Relaxed surfaces of Ca2SnO4 (Pmc21)

Miller indices refer to the conventional cell with roughly a = 3.3 Å, b = 11.6 Å, c = 9.8 Å. A slab's termination, or an adsorbate's site, needn't be the most stable one. Unless it was free, the lattice is the bulk crystal's, which may come from another functional.

A (010) slab (8 Ca, 16 O and 4 Sn atoms), relaxed in r2SCAN:
28
Lattice="3.2223 0 0 0 9.7634 0 0 0 25.5113" pbc="T T F"
O 0 0.432 7.544
O 1.611 6.753 8.085
Ca 0 2.276 8.332
O 1.611 4.143 8.37
Ca 1.611 9.093 8.429
Sn 0 5.591 8.558
O 1.611 1.572 9.993
O 0 8.697 10.324
O 0 5.55 10.521
Ca 1.611 3.88 11.173
Sn 0 0.739 11.268
Ca 1.611 7.327 11.472
O 0 2.568 12.216
O 1.611 0.159 12.423
O 1.611 5.04 13.088
O 0 7.45 13.295
Ca 1.611 2.445 14.039
Sn 0 5.621 14.244
Ca 1.611 8.761 14.338
O 0 0.668 14.99
O 0 3.815 15.188
O 1.611 6.453 15.518
Sn 0 0.709 16.954
Ca 1.611 4.211 17.082
O 1.611 9.024 17.141
Ca 0 7.157 17.18
O 1.611 1.871 17.426
O 0 5.314 17.968

A (101) slab (32 Ca, 64 O and 16 Sn atoms), relaxed in r2SCAN with the first 45 atoms held:
112
Lattice="10.2814 0 0 0 11.4753 0 0 0 28.2727" pbc="T T F"
O 0.776 2.283 11.742
Sn 0.761 10.011 11.737
O 6.503 2.848 11.936
O 7 6.732 12.1
Ca 2.195 6.953 12.211
Ca 7.412 10.269 12.236
O 2.524 10.841 12.319
Ca 8.935 1.661 12.738
O 3.644 2.321 12.689
O 8.984 4.052 12.755
Ca 9.06 7.469 12.78
O 4.793 5.246 13.068
O 10.069 11.205 13.113
Sn 5.235 7.193 13.214
Sn 5.396 1.464 13.267
O 5.412 9.193 13.272
O 0.858 8.627 13.466
O 1.354 4.743 13.63
Ca 6.831 4.522 13.741
O 7.16 0.634 13.849
Ca 1.767 1.206 13.766
O 8.28 9.154 14.219
Ca 3.414 4.007 14.31
O 3.339 7.423 14.285
Ca 3.289 9.815 14.268
O 4.424 0.27 14.643
O 9.429 6.23 14.598
Sn 9.871 4.282 14.744
O 10.048 2.283 14.802
Sn 10.032 10.011 14.797
O 5.494 2.848 14.996
O 5.99 6.732 15.16
Ca 1.185 6.953 15.271
Ca 6.402 10.269 15.296
O 1.514 10.841 15.379
O 2.634 2.321 15.749
Ca 7.925 1.661 15.798
O 7.974 4.052 15.815
Ca 8.05 7.469 15.84
O 3.783 5.246 16.128
O 9.06 11.205 16.173
Sn 4.387 1.464 16.327
Sn 4.225 7.193 16.274
O 4.402 9.193 16.332
O 10.129 8.627 16.526
O 3.532 4.516 7.975
Ca 5.475 3.701 8.109
O 0.031 9.242 8.072
O 1.404 6.114 8.3
O 1.556 2.267 8.671
Sn 1.693 4.208 8.715
Sn 1.624 9.973 8.854
O 3.392 10.675 9.012
O 7.48 2.802 9.087
Ca 3.466 6.44 9.113
Ca 8.474 9.932 9.315
O 8.055 6.832 9.357
Ca 10.219 7.216 9.47
Ca 9.84 1.843 9.563
O 4.722 2.265 9.647
O 5.631 5.466 9.633
O 10.077 4.129 9.791
O 6.431 9.236 10.13
O 0.672 11.274 10.062
Sn 6.457 1.568 10.319
Ca 7.98 4.7 10.304
Sn 6.365 7.262 10.26
O 1.808 8.635 10.441
Ca 2.725 1.263 10.459
O 8.117 0.449 10.554
O 2.408 4.757 10.692
Ca 4.315 9.83 11.004
Ca 4.478 4.023 11.209
O 4.399 7.446 11.204
O 9.294 9.142 11.189
O 0.19 6.268 11.54
O 5.489 0.248 11.58
Sn 0.593 4.297 11.712
Ca 0.781 1.245 16.755
Ca 5.782 4.516 16.782
O 0.314 4.679 16.759
O 6.13 0.546 16.926
O 2.365 7.348 17.29
Ca 2.189 9.765 17.292
O 7.235 9.133 17.391
Ca 2.487 4.024 17.602
Sn 8.751 4.213 17.711
O 3.473 0.168 17.789
O 4.591 2.905 17.78
O 9.087 2.27 17.927
O 8.445 6.175 17.863
Sn 8.967 10.101 17.977
O 5.127 7.089 18.192
Ca 5.223 10.08 18.201
Ca 0.186 7.08 18.318
O 0.554 10.855 18.421
O 1.646 2.261 18.819
O 7.026 3.942 18.802
Ca 6.765 1.549 18.852
Ca 7.26 7.556 19.029
Sn 3.255 7.165 19.215
O 8.15 11.4 19.308
O 3.412 5.21 19.443
O 9.257 8.635 19.383
O 3.441 9.178 19.372
Sn 3.007 1.024 19.573
Ca 10.128 1.105 19.726
Ca 4.967 3.778 19.817
O 1.492 7.338 20.092
O 4.768 1.565 20.256
Ca 1.149 9.524 20.357
O 1.75 0.19 20.832

A (001) slab (16 Ca, 32 O and 8 Sn atoms), relaxed in r2SCAN with the first 28 atoms held:
56
Lattice="3.2223 0 0 0 11.4753 0 0 0 33.368" pbc="T T F"
O 0 2.321 12.392
Ca 1.611 9.815 12.55
O 1.611 7.423 12.602
Ca 1.611 4.007 12.682
O 0 5.246 13.602
O 1.611 0.27 13.745
Sn 0 7.193 14.068
Sn 0 1.464 14.237
O 0 9.193 14.254
O 1.611 2.848 14.871
O 1.611 6.732 15.394
Ca 0 4.522 15.748
Ca 1.611 10.269 15.828
O 0 0.634 16.095
O 0 9.154 17.273
Ca 1.611 1.661 17.432
O 1.611 4.052 17.484
Ca 1.611 7.469 17.563
O 0 6.23 18.483
O 1.611 11.205 18.627
Sn 0 4.282 18.949
O 0 2.283 19.135
Sn 0 10.011 19.119
O 1.611 8.627 19.753
O 1.611 4.743 20.276
Ca 0 6.953 20.63
Ca 1.611 1.206 20.71
O 0 10.841 20.976
O 0 9.134 7.621
O 1.611 3.97 7.795
Ca 1.611 7.626 7.768
Ca 1.611 1.765 7.989
O 0 6.34 8.673
O 1.611 11.292 8.968
Sn 0 4.382 9.058
O 0 2.291 9.417
Sn 0 10.024 9.375
O 1.611 8.672 10.068
O 1.611 4.805 10.491
Ca 0 6.95 10.819
Ca 1.611 1.17 11.026
O 0 10.861 11.263
O 0 2.342 22.199
Ca 1.611 9.84 22.261
Ca 1.611 3.994 22.36
O 1.611 7.516 22.436
O 0 5.299 23.19
O 1.611 0.336 23.428
Sn 0 7.202 23.866
Sn 0 1.505 24.052
O 0 9.187 24.175
O 1.611 2.999 24.662
Ca 0 4.582 25.241
O 1.611 6.515 25.156
Ca 1.611 10.486 25.378
O 0 0.465 25.744

A (111) slab (32 Ca, 64 O and 16 Sn atoms), relaxed in r2SCAN with the first 44 atoms held:
112
Lattice="10.2814 0 0 1.0099 11.8762 0 0 0 27.1899" pbc="T T F"
O 1.167 6.794 11.286
O 5.358 8.028 11.291
O 4.654 2.721 11.391
Sn 6.406 1.744 11.729
O 10.299 9.718 11.673
O 9.994 4.377 11.901
Ca 5.309 10.343 11.891
O 8.01 7.135 11.958
O 8.17 0.793 12.078
Ca 2.776 1.366 12.144
Ca 3.205 7.32 12.122
O 5.803 5.449 12.511
Sn 1.77 10.397 12.453
O 5.434 0.236 12.751
Ca 10.07 7.672 12.805
O 2.364 4.819 12.924
Ca 7.841 4.577 12.974
Ca 8.422 10.518 13.001
Sn 6.245 7.293 13.154
O 3.534 11.049 13.229
O 0.776 2.14 13.423
Ca 4.424 3.932 13.391
O 6.422 9.21 13.725
O 6.503 2.636 13.756
O 1.868 8.615 13.767
Sn 0.6 4.087 13.882
O 11.079 11.196 14.09
Ca 8.935 1.282 14.225
O 10.439 6.006 14.243
O 4.349 7.24 14.247
O 3.644 1.933 14.348
O 9.289 8.929 14.63
Sn 5.396 0.956 14.686
Ca 4.299 9.555 14.848
O 8.984 3.589 14.857
O 7 6.347 14.915
O 7.16 0.004 15.034
Ca 1.767 0.578 15.101
Ca 2.195 6.532 15.079
Sn 11.042 9.609 15.41
O 4.793 4.661 15.467
O 5.434 11.324 15.707
Ca 9.06 6.883 15.762
O 1.354 4.03 15.881
O 2.733 3.805 7.458
Ca 0.882 2.657 8.046
O 2.576 7.423 7.982
O 2.139 0.901 8.225
Sn 2.372 5.534 8.179
O 5.704 3.428 8.394
O 6.104 9.087 8.642
O 9.172 2.139 8.835
O 1.053 10.592 8.835
Sn 7.333 2.633 8.968
O 0.615 5.048 9.04
Ca 6.282 11.154 8.981
Ca 4.595 7.67 9.062
Ca 3.714 2.345 9.169
O 6.74 6.391 9.437
O 9.132 8.011 9.427
Sn 2.717 11.347 9.547
Ca 0.994 8.461 9.556
O 6.594 0.944 9.721
O 3.358 5.501 10.009
Ca 8.956 5.888 9.997
Sn 7.284 8.255 10.115
Ca 9.565 11.183 10.145
O 4.586 11.829 10.261
O 1.795 2.913 10.443
Ca 5.536 4.826 10.371
O 2.864 9.481 10.836
O 7.466 10.173 10.796
O 7.468 3.414 10.872
Sn 1.551 4.84 11
O 0.763 0.209 11.197
Ca 9.939 2.167 11.211
Ca 6.933 3.781 15.923
Ca 7.429 9.763 15.935
Sn 5.279 6.507 15.997
O 2.527 10.208 16.205
O 10.055 1.235 16.439
Ca 3.388 3.104 16.35
O 5.499 1.913 16.626
O 0.888 7.808 16.64
O 5.398 8.353 16.717
Sn 9.9 3.195 16.967
O 10.015 10.354 17.053
Ca 7.837 0.453 17.171
O 9.349 5.169 17.213
O 3.374 6.373 17.289
O 2.611 1.18 17.372
Sn 4.366 0.121 17.725
O 8.018 2.73 17.737
O 6.207 5.473 17.805
O 8.248 8.163 17.844
O 7.156 11.019 17.916
Ca 1.903 11.513 17.921
Ca 1.149 5.55 18.058
Ca 3.199 8.739 18.068
Sn 10.185 8.67 18.318
O 0.845 3.35 18.591
O 4.355 10.5 18.579
Ca 5.972 2.798 18.729
Ca 8.288 6.086 18.822
Ca 6.225 9.154 18.778
Sn 4.547 5.875 18.86
O 1.395 9.649 19.124
O 4.006 4.065 19.226
O 4.599 1.302 19.36
Ca 2.619 2.315 19.427
O 10.277 6.948 19.351
O 4.82 7.547 19.728

A (011) slab (16 Ca, 32 O and 8 Sn atoms), relaxed in r2SCAN with the first 26 atoms held:
56
Lattice="3.2223 0 0 0 15.0667 0 0 0 30.3288" pbc="T T F"
Ca 0 3.63 11.791
Sn 0 0.507 12.242
O 0 10.946 12.432
O 1.611 5.113 12.809
Ca 1.611 12.594 12.785
O 0 7.531 12.92
O 1.611 1.718 12.954
Ca 1.611 9.371 13.421
O 0 14.172 13.679
Sn 0 5.887 14.074
O 1.611 11.898 14.946
O 0 4.102 14.981
Ca 1.611 2.563 15.083
O 0 9.459 15.245
O 1.611 6.396 15.383
Ca 1.611 14.372 15.576
O 0 1.091 15.955
Sn 0 11.307 16.095
Ca 1.611 8.363 16.558
O 0 13.143 16.972
Ca 0 4.942 17.084
O 1.611 3.099 17.502
O 1.611 10.664 17.474
Sn 0 1.634 17.916
O 0 8.015 18.061
O 1.611 0.406 18.314
O 1.611 5.988 7.63
Ca 1.611 11.619 7.671
O 0 13.011 7.805
O 0 3.307 7.972
O 0 9.89 8.433
Ca 1.611 8.13 8.5
Sn 0 5.162 8.589
Ca 1.611 2.301 9.02
O 0 6.949 9.669
Ca 0 13.63 9.778
O 1.611 4.462 10.129
O 1.611 11.82 10.121
Sn 0 10.391 10.456
O 0 1.621 10.568
O 1.611 9.147 10.813
Ca 1.611 6.825 11.265
O 1.611 14.428 11.329
O 1.611 5.704 18.615
Ca 1.611 13.073 18.556
Ca 0 9.746 19.395
Sn 0 6.82 19.69
O 0 2.071 19.994
Ca 1.611 3.98 20.187
O 0 13.923 20.206
O 1.611 8.079 20.307
O 1.611 11.408 20.498
Ca 1.611 0.495 20.57
O 0 5.259 20.892
Sn 0 12.451 21.555
O 1.611 13.047 22.62

A (021) slab (24 Ca, 48 O and 12 Sn atoms), relaxed in r2SCAN with the first 28 atoms held:
84
Lattice="3.2223 0 0 0 22.6491 0 0 0 28.8373" pbc="T T F"
Ca 0 4.284 12.543
O 0 7.508 12.457
Ca 1.611 15.683 12.575
O 0 0.275 12.74
O 0 13.78 12.706
Ca 0 9.724 12.92
Ca 1.611 21.114 12.969
O 1.611 18.569 13.186
O 1.611 11.459 13.395
O 1.611 2.68 13.542
O 1.611 5.543 13.827
Sn 0 12.606 14.336
O 0 16.364 14.269
Sn 0 1.432 14.414
Sn 0 6.923 14.371
Sn 0 18.389 14.465
O 1.611 8.3 14.647
O 0 20.411 14.691
O 1.611 0.403 15.194
O 1.611 13.517 15.405
O 0 11.218 15.778
Ca 1.611 4.286 15.863
Ca 1.611 15.76 15.869
O 1.611 18.235 15.979
O 0 2.613 16.07
O 0 6.07 16.19
Ca 1.611 21.043 16.253
Ca 1.611 9.797 16.381
O 0 22.025 7.626
Ca 1.611 0.808 7.788
O 0 5.357 7.771
O 0 14.3 7.88
Ca 0 18.327 7.936
Ca 1.611 6.77 8.005
O 1.611 10.307 8.216
Ca 1.611 12.81 8.273
O 1.611 2.875 8.532
O 1.611 16.905 8.56
O 1.611 19.732 8.802
Sn 0 4.024 9.25
O 0 7.954 9.3
Sn 0 15.545 9.405
Sn 0 21.158 9.442
Sn 0 9.991 9.462
O 0 12.002 9.859
O 1.611 22.372 9.913
O 1.611 5.146 10.265
O 1.611 14.605 10.28
O 0 2.858 10.922
Ca 1.611 7.343 10.942
Ca 1.611 18.485 10.946
O 1.611 9.787 11.035
O 0 16.824 11.036
O 0 20.203 11.218
Ca 1.611 1.434 11.396
Ca 1.611 12.595 11.368
Ca 1.611 1.365 17.448
O 0 15.995 17.374
Ca 0 12.635 17.558
O 0 22.194 17.621
Ca 1.611 6.987 17.762
O 0 8.686 17.757
Ca 0 18.163 17.812
O 1.611 4.365 18.145
O 1.611 11.019 18.387
O 1.611 19.908 18.518
O 1.611 14.021 18.723
O 0 2.155 19.307
Sn 0 15.384 19.266
Sn 0 4.222 19.415
Sn 0 9.96 19.434
Sn 0 21.151 19.378
O 1.611 16.893 19.478
O 0 6.263 19.601
O 1.611 22.247 20.143
O 1.611 8.823 20.238
Ca 1.611 1.703 20.692
O 0 11.44 20.741
O 1.611 4.105 20.851
Ca 1.611 6.801 20.922
Ca 1.611 12.967 20.905
O 0 19.813 20.905
Ca 1.611 18.466 20.99
O 0 14.657 21.073

A (110) slab (32 Ca, 64 O and 16 Sn atoms), relaxed in r2SCAN:
112
Lattice="9.7634 0 0 0 11.9191 0 0 0 27.0861" pbc="T T F"
O 7.279 1.48 7.393
Ca 9.481 8.488 7.712
O 4.487 8.703 7.808
O 3.829 2.919 7.878
Sn 5.571 2.135 7.975
O 0.793 3.105 8.015
O 0.82 6.616 8.136
O 7.544 7.472 8.101
O 1.686 9.451 8.418
Ca 3.748 10.624 8.382
Ca 7.05 5.37 8.639
O 4.983 6.103 8.7
Ca 2.887 7.485 8.749
Sn 0.715 4.823 8.82
Ca 7.389 11.296 8.78
O 0.17 0.221 8.866
O 5.101 0.496 9.009
Ca 8.789 2.093 9.124
Sn 5.834 7.963 9.078
Ca 2.173 1.657 9.223
O 6.247 3.177 9.647
O 8.778 9.616 9.595
Ca 4.132 4.364 9.825
O 8.816 4.521 9.923
O 5.873 9.811 9.901
Sn 0.808 10.552 9.937
O 2.637 11.423 10.253
O 1.973 4.964 10.383
O 7.439 0.678 10.609
O 6.823 6.908 10.74
Ca 8.96 7.657 10.813
Sn 5.567 1.377 10.939
O 3.975 7.657 10.899
O 0.691 2.295 11.04
O 3.754 2.262 11.021
O 1.313 8.747 11.289
Ca 3.942 9.893 11.497
Sn 0.58 4.111 11.835
Ca 7.118 4.405 11.762
O 4.962 5.051 11.787
Ca 7.212 10.314 11.758
O 0.212 11.225 11.849
O 0.07 6.013 12.088
O 5.091 11.739 12.144
Ca 2.24 6.812 12.166
Sn 5.407 6.98 12.229
Ca 2.316 0.72 12.307
Ca 8.805 1.17 12.425
O 6.213 2.316 12.751
O 8.623 8.78 12.87
O 5.624 8.862 12.952
Ca 4.049 3.446 13.061
Sn 0.714 9.646 13.066
O 8.837 3.476 13.157
O 1.881 4.12 13.413
O 2.584 10.441 13.353
O 6.762 6.057 13.674
O 7.465 11.655 13.733
O 3.956 6.7 13.929
Sn 5.595 0.531 14.02
Ca 8.931 6.731 14.026
O 0.742 1.315 14.134
O 3.741 1.397 14.216
O 1.331 7.861 14.335
Ca 3.924 9.007 14.661
Ca 7.197 9.457 14.779
Sn 0.525 3.197 14.857
Ca 7.122 3.365 14.92
O 0.21 10.357 14.942
O 4.952 4.164 14.999
O 5.094 10.871 15.237
O 0.08 5.126 15.299
Ca 2.237 5.772 15.324
Sn 5.461 6.066 15.251
Ca 2.33 11.782 15.328
Ca 8.824 0.284 15.589
O 6.195 1.429 15.797
O 5.572 7.882 16.046
O 8.636 7.915 16.065
Sn 0.685 8.8 16.147
O 8.857 2.52 16.187
Ca 4.078 2.52 16.273
O 1.941 3.269 16.347
O 2.557 9.499 16.477
O 6.854 5.212 16.703
O 7.519 10.673 16.834
Sn 5.69 11.544 17.149
O 0.991 0.366 17.185
O 3.934 5.655 17.163
Ca 9.014 5.813 17.261
O 1.365 7 17.439
O 3.896 0.561 17.491
Ca 7.054 8.52 17.863
Sn 0.952 2.214 18.008
Ca 3.908 8.083 17.962
O 0.219 9.681 18.077
O 5.051 9.956 18.22
Ca 7.768 2.691 18.337
Sn 5.597 5.353 18.266
Ca 2.507 10.8 18.306
O 0.101 4.074 18.386
Ca 2.168 4.807 18.448
O 6.568 0.726 18.668
Ca 8.63 11.472 18.704
O 5.702 3.561 18.95
O 2.663 2.705 18.985
O 5.675 7.072 19.072
Sn 0.69 8.042 19.111
O 8.711 7.258 19.208
O 9.369 1.474 19.278
Ca 4.599 1.689 19.374
O 2.397 8.696 19.693
